Relaxed structures: Immm Nb3B4(101) on P6222 NbGe2(10-10)

4 cells of Nb3B4(101) on 3 of NbGe2(10-10), with [010] along [0001]; the film is strained by +3.2% and +2.6% in the plane and −1.2% along its normal. The learned potential PET-MAD placed the film on the substrate, for up to three pairs of terminations. DFT then relaxed up to 6 Å on each side of the interface, with the rest of the substrate held and the rest of the film rigid, and the same atoms of each slab alone.

The interface (64 B, 54 Ge and 75 Nb atoms), relaxed in r2SCAN+rVV10:
193
Lattice="0 6.7684 0 -14.8707 0 0 0 0 38.4" pbc="T T F"
Ge -13.844 0.1 7.025
Ge -8.887 0.1 7.025
Ge -3.93 0.1 7.025
Ge -10.935 4.42 7.024
Ge -5.978 4.42 7.024
Ge -1.022 4.42 7.024
Ge -12.384 2.259 7.665
Ge -7.427 2.259 7.665
Ge -2.47 2.259 7.665
Nb -11.194 0.01 8.433
Nb -6.237 0.01 8.433
Nb -1.28 0.01 8.433
Nb -13.586 4.504 8.432
Nb -8.629 4.504 8.432
Nb -3.672 4.504 8.432
Ge -14.867 2.255 8.908
Ge -9.91 2.255 8.908
Ge -4.953 2.255 8.908
Ge -13.648 0.018 9.806
Ge -8.691 0.018 9.806
Ge -3.734 0.018 9.806
Ge -11.134 4.491 9.806
Ge -6.177 4.491 9.806
Ge -1.22 4.491 9.806
Nb -12.394 2.256 10.591
Nb -7.437 2.256 10.591
Nb -2.48 2.256 10.591
Ge -13.662 4.512 11.222
Ge -8.705 4.512 11.222
Ge -3.748 4.512 11.222
Ge -11.118 6.767 11.224
Ge -6.161 6.767 11.224
Ge -1.204 6.767 11.224
Ge -9.914 2.255 11.896
Ge -4.958 2.255 11.896
Ge -0.001 2.255 11.896
Nb -13.632 0 12.682
Nb -8.675 0 12.682
Nb -3.718 0 12.682
Nb -11.153 4.512 12.682
Nb -6.196 4.512 12.682
Nb -1.239 4.512 12.682
Ge -12.392 2.256 13.427
Ge -7.435 2.256 13.427
Ge -2.478 2.256 13.427
Ge -11.177 0.016 14.105
Ge -13.592 4.548 14.139
Ge -3.688 4.496 14.099
Ge -6.24 6.755 14.137
Ge -8.619 4.528 14.171
Ge -1.272 6.745 14.158
Nb -0.004 2.255 14.747
Nb -4.952 2.242 14.768
Nb -9.908 2.282 14.816
Ge -8.597 0.048 15.538
Ge -11.18 4.533 15.481
Ge -3.769 6.704 15.529
Ge -6.195 4.526 15.61
Ge -1.223 4.477 15.554
Ge -13.704 0.066 15.657
Ge -2.589 2.042 16.093
Ge -12.477 2.256 16.149
Ge -7.31 2.341 16.29
Nb -3.681 4.416 16.847
Nb -11.069 0.041 16.865
Nb -6.18 0.037 16.986
Nb -13.562 4.601 16.956
Nb -8.671 4.598 17.09
Nb -1.433 6.568 17.115
Ge -9.839 2.241 17.547
Nb -1.263 3.125 17.937
Ge -11.239 4.484 18.312
Ge -8.425 0.164 18.424
Ge -4.669 2.327 18.377
Ge -3.928 6.491 18.437
Nb -12.883 2.496 18.825
Ge -5.832 4.741 18.841
Ge -12.614 6.588 18.898
Ge -0.183 1.048 19.071
Nb -7.381 2.561 19.148
Ge -14.713 4.821 19.286
Nb -2.655 4.543 19.969
Nb -2.675 1.191 20.081
Nb -10.177 2.831 20.124
Nb -10.184 6.107 20.112
B -8.532 1.035 20.504
B -1.062 2.838 20.486
B -8.517 4.419 20.471
B -1.088 6.219 20.537
B -6.823 4.435 20.831
B -6.801 1.105 20.896
B -14.189 2.779 20.914
B -14.257 6.141 20.999
Nb -5.061 2.752 21.129
Nb -12.526 4.471 21.118
Nb -5.077 6.177 21.111
Nb -12.509 1.079 21.246
B -9.894 1.081 21.718
B -2.444 2.846 21.718
B -2.45 6.209 21.729
B -9.835 4.467 21.764
Nb -7.986 6.147 22.14
Nb -0.581 1.118 22.188
Nb -8.008 2.767 22.19
Nb -0.598 4.467 22.227
B -6.129 1.088 22.532
B -6.123 4.464 22.493
B -13.569 2.798 22.576
B -13.58 6.142 22.602
Nb -3.579 4.508 23.038
Nb -3.568 1.109 23.052
Nb -10.994 2.786 23.08
Nb -10.981 6.151 23.083
B -9.285 1.078 23.459
B -1.869 2.796 23.455
B -9.274 4.462 23.472
B -1.859 6.177 23.464
B -7.461 1.086 23.865
B -0.021 2.787 23.877
B -7.451 4.465 23.859
B -0.035 6.165 23.885
Nb -13.198 1.084 24.246
Nb -5.76 2.782 24.214
Nb -13.184 4.475 24.24
Nb -5.764 6.162 24.201
B -10.579 1.088 24.759
B -3.156 2.796 24.753
B -10.579 4.475 24.77
B -3.15 6.177 24.757
Nb -1.303 1.098 25.163
Nb -8.731 2.775 25.178
Nb -1.303 4.466 25.165
Nb -8.731 6.159 25.17
B -6.881 1.076 25.571
B -14.317 2.769 25.571
B -6.881 4.461 25.571
B -14.317 6.153 25.571
Nb -4.252 1.101 26.115
Nb -11.687 2.793 26.115
Nb -4.252 4.485 26.115
Nb -11.687 6.177 26.115
B -9.995 1.094 26.473
B -2.56 2.786 26.473
B -9.995 4.478 26.473
B -2.56 6.17 26.473
B -8.173 1.089 26.878
B -0.738 2.782 26.878
B -8.173 4.474 26.878
B -0.738 6.166 26.878
Nb -13.93 1.088 27.254
Nb -6.495 2.78 27.254
Nb -13.93 4.472 27.254
Nb -6.495 6.164 27.254
B -11.317 1.094 27.762
B -3.881 2.786 27.762
B -11.317 4.478 27.762
B -3.881 6.17 27.762
Nb -1.992 1.09 28.18
Nb -9.427 2.783 28.18
Nb -1.992 4.475 28.18
Nb -9.427 6.167 28.18
B -7.571 1.089 28.625
B -0.136 2.781 28.625
B -7.571 4.474 28.625
B -0.136 6.166 28.625
Nb -5.011 1.09 29.185
Nb -12.447 2.782 29.185
Nb -5.011 4.474 29.185
Nb -12.447 6.166 29.185
B -10.718 1.089 29.443
B -3.282 2.782 29.443
B -10.718 4.474 29.443
B -3.282 6.166 29.443
B -8.937 1.088 29.82
B -1.502 2.78 29.82
B -8.937 4.473 29.82
B -1.502 6.165 29.82
Nb -14.681 1.088 30.402
Nb -7.246 2.78 30.402
Nb -14.681 4.472 30.402
Nb -7.246 6.164 30.402
B -11.914 1.09 30.717
B -4.478 2.783 30.717
B -11.914 4.475 30.717
B -4.478 6.167 30.717
Nb -2.728 1.087 31.117
Nb -10.164 2.779 31.117
Nb -2.728 4.471 31.117
Nb -10.164 6.163 31.117
B -8.496 1.089 31.454
B -1.06 2.781 31.454
B -8.496 4.473 31.454
B -1.06 6.165 31.454

The strained slab of Immm Nb3B4(101) alone (64 B and 48 Nb atoms), relaxed in r2SCAN+rVV10:
112
Lattice="0 6.7684 0 -14.8707 0 0 0 0 25.6" pbc="T T F"
Nb -2.678 1.061 7.163
Nb -10.114 2.753 7.163
Nb -2.678 4.445 7.163
Nb -10.114 6.137 7.163
B -8.551 1.061 7.528
B -1.115 2.753 7.528
B -8.551 4.445 7.528
B -1.115 6.137 7.528
B -6.794 1.06 7.901
B -14.23 2.752 7.901
B -6.794 4.444 7.901
B -14.23 6.136 7.901
Nb -12.504 1.06 8.181
Nb -5.068 2.752 8.181
Nb -12.503 4.445 8.181
Nb -5.068 6.137 8.181
B -9.87 1.061 8.762
B -2.434 2.753 8.762
B -9.87 4.445 8.762
B -2.434 6.137 8.762
Nb -0.549 1.06 9.142
Nb -7.984 2.752 9.142
Nb -0.549 4.445 9.142
Nb -7.984 6.137 9.142
B -6.14 1.06 9.554
B -13.575 2.752 9.554
B -6.14 4.444 9.554
B -13.575 6.136 9.554
Nb -3.552 1.062 10.061
Nb -10.987 2.754 10.061
Nb -3.552 4.446 10.061
Nb -10.987 6.138 10.061
B -9.273 1.061 10.47
B -1.838 2.753 10.47
B -9.273 4.445 10.47
B -1.838 6.137 10.47
B -7.447 1.06 10.868
B -0.012 2.752 10.868
B -7.447 4.444 10.868
B -0.012 6.137 10.868
Nb -13.189 1.059 11.222
Nb -5.754 2.752 11.222
Nb -13.189 4.444 11.222
Nb -5.754 6.136 11.222
B -10.57 1.064 11.769
B -3.135 2.756 11.769
B -10.57 4.449 11.769
B -3.135 6.141 11.769
Nb -1.295 1.06 12.18
Nb -8.731 2.752 12.18
Nb -1.295 4.445 12.18
Nb -8.731 6.137 12.18
B -6.876 1.048 12.573
B -14.311 2.74 12.573
B -6.876 4.432 12.573
B -14.311 6.124 12.573
Nb -4.246 1.072 13.117
Nb -11.682 2.764 13.117
Nb -4.246 4.457 13.117
Nb -11.682 6.149 13.117
B -9.989 1.065 13.475
B -2.554 2.757 13.475
B -9.989 4.449 13.475
B -2.554 6.141 13.475
B -8.168 1.061 13.88
B -0.732 2.753 13.88
B -8.168 4.445 13.88
B -0.732 6.137 13.88
Nb -13.925 1.06 14.257
Nb -6.489 2.752 14.257
Nb -13.925 4.444 14.257
Nb -6.489 6.136 14.257
B -11.311 1.065 14.764
B -3.876 2.758 14.764
B -11.311 4.45 14.764
B -3.876 6.142 14.764
Nb -1.986 1.062 15.182
Nb -9.421 2.754 15.182
Nb -1.986 4.446 15.182
Nb -9.421 6.138 15.182
B -7.566 1.061 15.627
B -0.13 2.753 15.627
B -7.566 4.445 15.627
B -0.13 6.137 15.627
Nb -5.006 1.061 16.187
Nb -12.441 2.754 16.187
Nb -5.006 4.446 16.187
Nb -12.441 6.138 16.187
B -10.712 1.061 16.445
B -3.277 2.753 16.445
B -10.712 4.445 16.445
B -3.277 6.137 16.445
B -8.932 1.06 16.822
B -1.496 2.752 16.822
B -8.932 4.444 16.822
B -1.496 6.136 16.822
Nb -14.675 1.06 17.404
Nb -7.24 2.752 17.404
Nb -14.675 4.444 17.404
Nb -7.24 6.136 17.404
B -11.908 1.062 17.719
B -4.473 2.754 17.719
B -11.908 4.446 17.719
B -4.473 6.138 17.719
Nb -2.723 1.058 18.119
Nb -10.158 2.75 18.119
Nb -2.723 4.442 18.119
Nb -10.158 6.135 18.119
B -8.49 1.061 18.456
B -1.055 2.753 18.456
B -8.49 4.445 18.456
B -1.055 6.137 18.456

The interface (64 B, 54 Ge and 75 Nb atoms), relaxed in r2SCAN+rVV10:
193
Lattice="0 6.7684 0 -14.8707 0 0 0 0 38.4" pbc="T T F"
Ge -13.844 0.1 6.95
Ge -8.887 0.1 6.95
Ge -3.93 0.1 6.95
Ge -10.935 4.42 6.948
Ge -5.978 4.42 6.948
Ge -1.022 4.42 6.948
Ge -12.384 2.259 7.59
Ge -7.427 2.259 7.59
Ge -2.47 2.259 7.59
Nb -11.194 0.01 8.357
Nb -6.237 0.01 8.357
Nb -1.28 0.01 8.357
Nb -13.586 4.504 8.356
Nb -8.629 4.504 8.356
Nb -3.672 4.504 8.356
Ge -14.867 2.255 8.832
Ge -9.91 2.255 8.832
Ge -4.953 2.255 8.832
Ge -13.648 0.018 9.73
Ge -8.691 0.018 9.73
Ge -3.734 0.018 9.73
Ge -11.134 4.491 9.731
Ge -6.177 4.491 9.731
Ge -1.22 4.491 9.731
Nb -12.394 2.256 10.515
Nb -7.437 2.256 10.515
Nb -2.48 2.256 10.515
Ge -13.662 4.512 11.147
Ge -8.705 4.512 11.147
Ge -3.748 4.512 11.147
Ge -11.118 6.767 11.148
Ge -6.161 6.767 11.148
Ge -1.204 6.767 11.148
Ge -9.914 2.255 11.82
Ge -4.958 2.255 11.82
Ge -0.001 2.255 11.82
Nb -13.632 0 12.607
Nb -8.675 0 12.607
Nb -3.718 0 12.607
Nb -11.153 4.512 12.607
Nb -6.196 4.512 12.607
Nb -1.239 4.512 12.607
Ge -12.392 2.256 13.351
Ge -7.435 2.256 13.351
Ge -2.478 2.256 13.351
Ge -1.267 6.758 14.038
Ge -13.591 4.521 14.077
Ge -8.66 4.514 14.053
Ge -3.702 4.547 14.06
Ge -11.191 6.749 14.105
Ge -6.221 6.732 14.07
Nb -4.966 2.257 14.623
Nb -0.009 2.247 14.709
Nb -9.923 2.257 14.771
Ge -1.272 4.511 15.435
Ge -8.634 6.765 15.439
Ge -13.63 0.01 15.512
Ge -3.752 0.022 15.549
Ge -11.181 4.491 15.542
Ge -6.138 4.506 15.588
Ge -2.554 2.241 15.96
Ge -7.357 2.284 15.982
Ge -12.42 2.219 16.188
Nb -1.249 0.072 16.848
Nb -6.205 0.049 16.949
Nb -13.633 4.516 16.896
Nb -8.694 4.49 16.874
Nb -3.649 4.488 16.914
Nb -11.203 6.7 17.019
Ge -10.072 2.283 17.712
Ge -14.83 2.25 17.778
Ge -8.662 0.02 18.21
Ge -1.154 4.611 18.227
Nb -7.502 2.3 18.592
Nb -2.521 2.313 18.567
Ge -6.484 4.757 18.616
Ge -3.679 6.492 18.593
Ge -13.78 6.647 18.592
Ge -5.021 2.381 18.732
Ge -11.536 4.595 18.712
Nb -12.548 2.211 19.297
B -0.431 2.355 20.038
B -7.983 0.695 20.136
B -7.959 4.046 20.058
B -0.442 5.733 20.069
Nb -9.719 5.751 20.436
Nb -9.719 2.371 20.486
Nb -2.146 0.642 20.58
Nb -2.164 4.113 20.574
B -3.938 2.391 20.77
B -11.562 4.035 20.826
B -11.52 0.715 20.862
B -4.003 5.825 20.858
Nb -6.671 5.763 21.245
Nb -14.081 0.636 21.279
Nb -6.669 2.358 21.282
Nb -14.078 4.046 21.281
B -0.912 2.378 21.741
B -8.41 4.084 21.711
B -8.441 0.68 21.752
B -0.917 5.748 21.76
B -10.241 0.675 22.121
B -2.74 2.376 22.133
B -10.235 4.067 22.093
B -2.765 5.774 22.163
Nb -4.479 4.086 22.43
Nb -4.473 0.696 22.465
Nb -11.928 2.37 22.478
Nb -11.935 5.761 22.455
B -7.084 0.677 22.99
B -14.498 2.373 22.998
B -7.085 4.087 22.978
B -14.486 5.744 23.009
Nb -8.938 2.381 23.427
Nb -8.936 5.753 23.4
Nb -1.472 0.685 23.46
Nb -1.467 4.066 23.456
B -10.803 0.678 23.833
B -3.35 2.382 23.82
B -10.802 4.067 23.816
B -3.364 5.763 23.835
Nb -5.994 2.389 24.346
Nb -13.411 0.682 24.365
Nb -13.41 4.068 24.367
Nb -5.992 5.766 24.355
B -7.674 0.688 24.721
B -0.227 2.377 24.736
B -7.673 4.075 24.717
B -0.227 5.759 24.734
B -9.499 0.684 25.126
B -2.059 2.378 25.135
B -9.498 4.069 25.125
B -2.06 5.759 25.136
Nb -3.751 0.674 25.494
Nb -11.187 2.366 25.494
Nb -3.751 4.059 25.494
Nb -11.187 5.751 25.494
B -6.382 0.701 26.038
B -13.817 2.394 26.038
B -6.382 4.086 26.038
B -13.817 5.778 26.038
Nb -0.8 0.689 26.436
Nb -8.236 2.381 26.436
Nb -0.8 4.073 26.436
Nb -8.236 5.765 26.436
B -10.087 0.684 26.841
B -2.651 2.376 26.841
B -10.087 4.068 26.841
B -2.651 5.76 26.841
Nb -12.708 0.69 27.389
Nb -5.273 2.382 27.389
Nb -12.708 4.074 27.389
Nb -5.273 5.766 27.389
B -6.964 0.689 27.74
B -14.4 2.381 27.74
B -6.964 4.073 27.74
B -14.4 5.765 27.74
B -8.785 0.686 28.131
B -1.35 2.378 28.131
B -8.785 4.071 28.131
B -1.35 5.763 28.131
Nb -3.056 0.687 28.558
Nb -10.492 2.379 28.558
Nb -3.056 4.071 28.558
Nb -10.492 5.763 28.558
B -5.633 0.689 29.058
B -13.068 2.381 29.058
B -5.633 4.073 29.058
B -13.068 5.765 29.058
Nb -0.053 0.687 29.467
Nb -7.488 2.379 29.467
Nb -0.053 4.071 29.467
Nb -7.488 5.763 29.467
B -9.371 0.687 29.847
B -1.935 2.379 29.847
B -9.371 4.072 29.847
B -1.935 5.764 29.847
Nb -12.011 0.687 30.449
Nb -4.576 2.379 30.449
Nb -12.011 4.071 30.449
Nb -4.576 5.763 30.449
B -6.301 0.686 30.699
B -13.737 2.378 30.699
B -6.301 4.07 30.699
B -13.737 5.763 30.699
B -8.049 0.687 31.07
B -0.614 2.379 31.07
B -8.049 4.071 31.07
B -0.614 5.763 31.07
Nb -2.154 0.687 31.463
Nb -9.59 2.379 31.463
Nb -2.154 4.071 31.463
Nb -9.59 5.763 31.463

The strained slab of Immm Nb3B4(101) alone (64 B and 48 Nb atoms), relaxed in r2SCAN+rVV10:
112
Lattice="0 6.7684 0 -14.8707 0 0 0 0 25.6" pbc="T T F"
B -7.957 0.68 7.143
B -0.521 2.373 7.143
B -7.957 4.065 7.143
B -0.521 5.757 7.143
Nb -2.213 0.68 7.506
Nb -9.648 2.372 7.506
Nb -2.213 4.064 7.506
Nb -9.648 5.756 7.506
B -11.41 0.68 7.867
B -3.974 2.372 7.867
B -11.41 4.064 7.867
B -3.974 5.757 7.867
Nb -14.152 0.68 8.192
Nb -6.717 2.372 8.192
Nb -14.152 4.065 8.192
Nb -6.717 5.757 8.192
B -8.416 0.68 8.774
B -0.981 2.372 8.774
B -8.416 4.064 8.774
B -0.981 5.756 8.774
B -10.201 0.68 9.149
B -2.765 2.372 9.149
B -10.201 4.064 9.149
B -2.765 5.756 9.149
Nb -4.497 0.68 9.414
Nb -11.933 2.372 9.414
Nb -4.497 4.064 9.414
Nb -11.933 5.756 9.414
B -7.06 0.682 9.971
B -14.495 2.374 9.971
B -7.06 4.066 9.971
B -14.495 5.758 9.971
Nb -1.496 0.68 10.426
Nb -8.932 2.372 10.426
Nb -1.496 4.065 10.426
Nb -8.932 5.757 10.426
B -10.801 0.677 10.829
B -3.365 2.369 10.829
B -10.801 4.061 10.829
B -3.365 5.753 10.829
Nb -13.423 0.684 11.339
Nb -5.988 2.376 11.339
Nb -13.423 4.069 11.339
Nb -5.988 5.761 11.339
B -7.667 0.683 11.721
B -0.232 2.375 11.721
B -7.667 4.067 11.721
B -0.232 5.759 11.721
B -9.493 0.679 12.132
B -2.057 2.371 12.132
B -9.493 4.063 12.132
B -2.057 5.756 12.132
Nb -3.747 0.671 12.486
Nb -11.183 2.363 12.486
Nb -3.747 4.055 12.486
Nb -11.183 5.747 12.486
B -6.378 0.698 13.03
B -13.813 2.39 13.03
B -6.378 4.082 13.03
B -13.813 5.774 13.03
Nb -0.796 0.685 13.429
Nb -8.232 2.377 13.429
Nb -0.796 4.07 13.429
Nb -8.232 5.762 13.429
B -10.082 0.68 13.834
B -2.647 2.372 13.834
B -10.082 4.064 13.834
B -2.647 5.756 13.834
Nb -12.704 0.687 14.381
Nb -5.269 2.379 14.381
Nb -12.704 4.071 14.381
Nb -5.269 5.763 14.381
B -6.96 0.685 14.732
B -14.395 2.377 14.732
B -6.96 4.069 14.732
B -14.395 5.761 14.732
B -8.781 0.683 15.123
B -1.346 2.375 15.123
B -8.781 4.067 15.123
B -1.346 5.759 15.123
Nb -3.052 0.683 15.551
Nb -10.487 2.376 15.551
Nb -3.052 4.068 15.551
Nb -10.487 5.76 15.551
B -5.629 0.685 16.051
B -13.064 2.377 16.051
B -5.629 4.069 16.051
B -13.064 5.761 16.051
Nb -0.049 0.683 16.459
Nb -7.484 2.375 16.459
Nb -0.049 4.067 16.459
Nb -7.484 5.76 16.459
B -9.367 0.684 16.839
B -1.931 2.376 16.839
B -9.367 4.068 16.839
B -1.931 5.76 16.839
Nb -12.007 0.683 17.442
Nb -4.572 2.375 17.442
Nb -12.007 4.067 17.442
Nb -4.572 5.76 17.442
B -6.297 0.683 17.691
B -13.733 2.375 17.691
B -6.297 4.067 17.691
B -13.733 5.759 17.691
B -8.045 0.683 18.063
B -0.61 2.376 18.063
B -8.045 4.068 18.063
B -0.61 5.76 18.063
Nb -2.15 0.683 18.456
Nb -9.585 2.375 18.456
Nb -2.15 4.067 18.456
Nb -9.585 5.759 18.456

The interface (64 B, 54 Ge and 75 Nb atoms), relaxed in r2SCAN+rVV10:
193
Lattice="0 6.7684 0 -14.8707 0 0 0 0 38.4" pbc="T T F"
Nb -9.918 2.248 6.926
Nb -4.961 2.248 6.926
Nb -0.004 2.248 6.926
Ge -10.958 4.645 7.147
Ge -6.001 4.645 7.147
Ge -1.044 4.645 7.147
Ge -13.809 6.633 7.147
Ge -8.852 6.633 7.147
Ge -3.895 6.633 7.147
Ge -12.394 2.259 7.845
Ge -7.437 2.259 7.845
Ge -2.48 2.259 7.845
Nb -11.138 0.025 8.75
Nb -6.181 0.025 8.75
Nb -1.224 0.025 8.75
Nb -13.644 4.49 8.755
Nb -8.687 4.49 8.755
Nb -3.73 4.49 8.755
Ge -14.867 2.255 9.569
Ge -9.911 2.255 9.569
Ge -4.954 2.255 9.569
Ge -13.622 0.015 10.093
Ge -8.665 0.015 10.093
Ge -3.708 0.015 10.093
Ge -11.161 4.495 10.093
Ge -6.204 4.495 10.093
Ge -1.248 4.495 10.093
Nb -12.394 2.256 10.897
Nb -7.438 2.256 10.897
Nb -2.481 2.256 10.897
Ge -13.658 4.533 11.561
Ge -8.701 4.533 11.561
Ge -3.744 4.533 11.561
Ge -11.121 6.748 11.562
Ge -6.165 6.748 11.562
Ge -1.208 6.748 11.562
Ge -9.914 2.256 12.278
Ge -4.957 2.256 12.278
Ge 0 2.256 12.278
Nb -13.632 0 13.023
Nb -8.675 0 13.023
Nb -3.718 0 13.023
Nb -11.153 4.512 13.023
Nb -6.196 4.512 13.023
Nb -1.239 4.512 13.023
Ge -7.42 2.247 13.783
Ge -12.397 2.253 13.769
Ge -2.488 2.261 13.808
Ge -13.609 4.522 14.42
Ge -8.634 4.507 14.43
Ge -6.194 6.743 14.447
Ge -3.716 4.539 14.512
Ge -11.185 6.753 14.49
Ge -1.28 6.764 14.509
Nb -4.958 2.242 15.14
Nb -9.919 2.261 15.137
Nb -14.863 2.266 15.152
Ge -8.645 0.036 15.827
Ge -1.379 4.458 15.848
Ge -11.182 4.519 15.947
Ge -13.624 0.028 15.976
Ge -3.678 0.025 16.033
Ge -6.167 4.483 15.975
Ge -12.367 2.252 16.492
Ge -7.409 2.268 16.58
Ge -2.58 2.23 16.849
Nb -6.211 0.07 17.141
Nb -13.756 4.466 17.073
Nb -8.662 4.494 17.159
Nb -1.237 6.757 17.326
Nb -3.707 4.526 17.436
Nb -11.1 6.737 17.415
Ge -14.816 2.167 18.007
Ge -9.979 2.392 17.969
Ge -1.068 4.462 18.584
Ge -8.412 6.63 18.611
Ge -4.884 2.204 18.686
Ge -12.739 1.035 19.244
Ge -7.066 3.811 19.249
Ge -5.05 6.015 19.226
Ge -12.475 4.234 19.254
Nb -2.407 2.523 19.936
Nb -9.816 4.302 20.005
Nb -2.513 5.978 20.125
Nb -10.07 0.985 20.195
B -0.869 0.864 20.526
B -8.336 2.55 20.628
B -0.85 4.275 20.652
B -8.32 6.056 20.663
B -14.026 0.862 20.955
B -6.623 2.524 20.956
B -13.998 4.288 20.966
B -6.598 5.997 20.96
Nb -4.804 0.909 21.23
Nb -4.87 4.2 21.15
Nb -12.256 2.603 21.333
Nb -12.242 6 21.265
B -2.219 0.901 21.762
B -9.679 2.631 21.819
B -2.229 4.253 21.75
B -9.665 6.006 21.794
Nb -7.803 0.921 22.248
Nb -0.361 2.561 22.185
Nb -0.354 5.983 22.202
Nb -7.806 4.298 22.251
B -13.382 0.891 22.616
B -5.93 2.593 22.607
B -13.358 4.305 22.625
B -5.91 5.962 22.594
Nb -3.34 2.579 23.08
Nb -10.772 4.317 23.13
Nb -3.34 5.968 23.096
Nb -10.781 0.912 23.164
B -1.64 0.897 23.512
B -9.072 2.61 23.539
B -1.636 4.274 23.503
B -9.069 5.988 23.534
B -14.683 0.9 23.921
B -7.241 2.602 23.929
B -14.685 4.279 23.912
B -7.231 5.977 23.924
Nb -5.536 0.901 24.28
Nb -12.991 2.595 24.303
Nb -5.532 4.279 24.277
Nb -12.987 5.981 24.302
B -2.93 0.905 24.806
B -10.364 2.612 24.826
B -2.931 4.282 24.804
B -10.362 5.986 24.826
Nb -8.507 0.907 25.232
Nb -1.089 2.589 25.215
Nb -8.508 4.291 25.233
Nb -1.087 5.976 25.219
B -14.099 0.891 25.627
B -6.663 2.583 25.627
B -14.099 4.275 25.627
B -6.663 5.967 25.627
Nb -11.469 0.915 26.171
Nb -4.034 2.607 26.171
Nb -11.469 4.299 26.171
Nb -4.034 5.991 26.171
B -2.342 0.908 26.529
B -9.777 2.6 26.529
B -2.342 4.292 26.529
B -9.777 5.984 26.529
B -0.52 0.904 26.934
B -7.955 2.596 26.934
B -0.52 4.288 26.934
B -7.955 5.98 26.934
Nb -6.277 0.902 27.31
Nb -13.712 2.594 27.31
Nb -6.277 4.286 27.31
Nb -13.712 5.979 27.31
B -3.663 0.908 27.818
B -11.098 2.6 27.818
B -3.663 4.292 27.818
B -11.098 5.984 27.818
Nb -9.209 0.905 28.235
Nb -1.773 2.597 28.235
Nb -9.209 4.289 28.235
Nb -1.773 5.981 28.235
B -14.788 0.903 28.681
B -7.353 2.596 28.681
B -14.788 4.288 28.681
B -7.353 5.98 28.681
Nb -12.229 0.904 29.241
Nb -4.793 2.596 29.241
Nb -12.229 4.288 29.241
Nb -4.793 5.981 29.241
B -3.064 0.904 29.499
B -10.5 2.596 29.499
B -3.064 4.288 29.499
B -10.5 5.98 29.499
B -1.284 0.902 29.876
B -8.719 2.595 29.876
B -1.284 4.287 29.876
B -8.719 5.979 29.876
Nb -7.027 0.902 30.458
Nb -14.463 2.594 30.458
Nb -7.027 4.286 30.458
Nb -14.463 5.979 30.458
B -4.26 0.905 30.773
B -11.695 2.597 30.773
B -4.26 4.289 30.773
B -11.695 5.981 30.773
Nb -9.945 0.901 31.173
Nb -2.51 2.593 31.173
Nb -9.945 4.285 31.173
Nb -2.51 5.977 31.173
B -0.842 0.903 31.51
B -8.278 2.595 31.51
B -0.842 4.287 31.51
B -8.278 5.98 31.51
